Relaxed crystal structures

BiCl (C2/m), relaxed in r2SCAN+rVV10:
{"group": "C2/m", "cell": {"a": 12.673, "b": 4.162, "c": 19.543, "beta": 105.95}, "sites": [["Bi", "4i", 0.0777, 0, 0.34], ["Bi", "4i", 0.1643, 0, 0.9977], ["Bi", "4i", 0.1657, 0, 0.5017], ["Bi", "4i", 0.2063, 0, 0.1587], ["Cl", "4i", 0.1421, 0, 0.8165], ["Cl", "4i", 0.2897, 0, 0.6822], ["Cl", "4i", 0.4452, 0, 0.3611], ["Cl", "4i", 0.4461, 0, 0.8709]]}

BiSbCl2 (C2/m), relaxed in r2SCAN+rVV10:
{"group": "C2/m", "cell": {"a": 12.719, "b": 4.09, "c": 19.546, "beta": 106.5}, "sites": [["Bi", "4i", 0.0823, 0, 0.3413], ["Sb", "4i", 0.1719, 0, 1.0001], ["Sb", "4i", 0.1714, 0, 0.4995], ["Bi", "4i", 0.2135, 0, 0.1574], ["Cl", "4i", 0.1325, 0, 0.8159], ["Cl", "4i", 0.2854, 0, 0.6834], ["Cl", "4i", 0.4512, 0, 0.364], ["Cl", "4i", 0.439, 0, 0.8737]]}

Bi3SbBrCl3 (C2/m), relaxed in r2SCAN+rVV10:
{"group": "C2/m", "cell": {"a": 12.988, "b": 4.147, "c": 19.639, "beta": 107.44}, "sites": [["Bi", "4i", 0.0831, 0, 0.3407], ["Bi", "4i", 0.1656, 0, 0.9967], ["Sb", "4i", 0.1734, 0, 0.4988], ["Bi", "4i", 0.2095, 0, 0.1579], ["Cl", "4i", 0.1403, 0, 0.8159], ["Cl", "4i", 0.2898, 0, 0.6836], ["Br", "4i", 0.4442, 0, 0.3654], ["Cl", "4i", 0.4413, 0, 0.8728]]}

Bi3SbBrCl3 (C2/m), relaxed in r2SCAN+rVV10:
{"group": "C2/m", "cell": {"a": 12.778, "b": 4.149, "c": 20.197, "beta": 107.87}, "sites": [["Bi", "4i", 0.0686, 0, 0.3472], ["Bi", "4i", 0.1644, 0, 0.9966], ["Sb", "4i", 0.1731, 0, 0.5007], ["Bi", "4i", 0.2096, 0, 0.1534], ["Cl", "4i", 0.1367, 0, 0.8179], ["Br", "4i", 0.2975, 0, 0.6875], ["Cl", "4i", 0.4453, 0, 0.3743], ["Cl", "4i", 0.4431, 0, 0.8788]]}

BiCl (C2/m), relaxed in PBE+D3:
{"group": "C2/m", "cell": {"a": 12.583, "b": 4.176, "c": 19.574, "beta": 106.23}, "sites": [["Bi", "4i", 0.0699, 0, 0.3427], ["Bi", "4i", 0.1625, 0, 0.9959], ["Bi", "4i", 0.166, 0, 0.5046], ["Bi", "4i", 0.2032, 0, 0.1572], ["Cl", "4i", 0.1431, 0, 0.8156], ["Cl", "4i", 0.3004, 0, 0.6844], ["Cl", "4i", 0.4376, 0, 0.3657], ["Cl", "4i", 0.4507, 0, 0.8744]]}
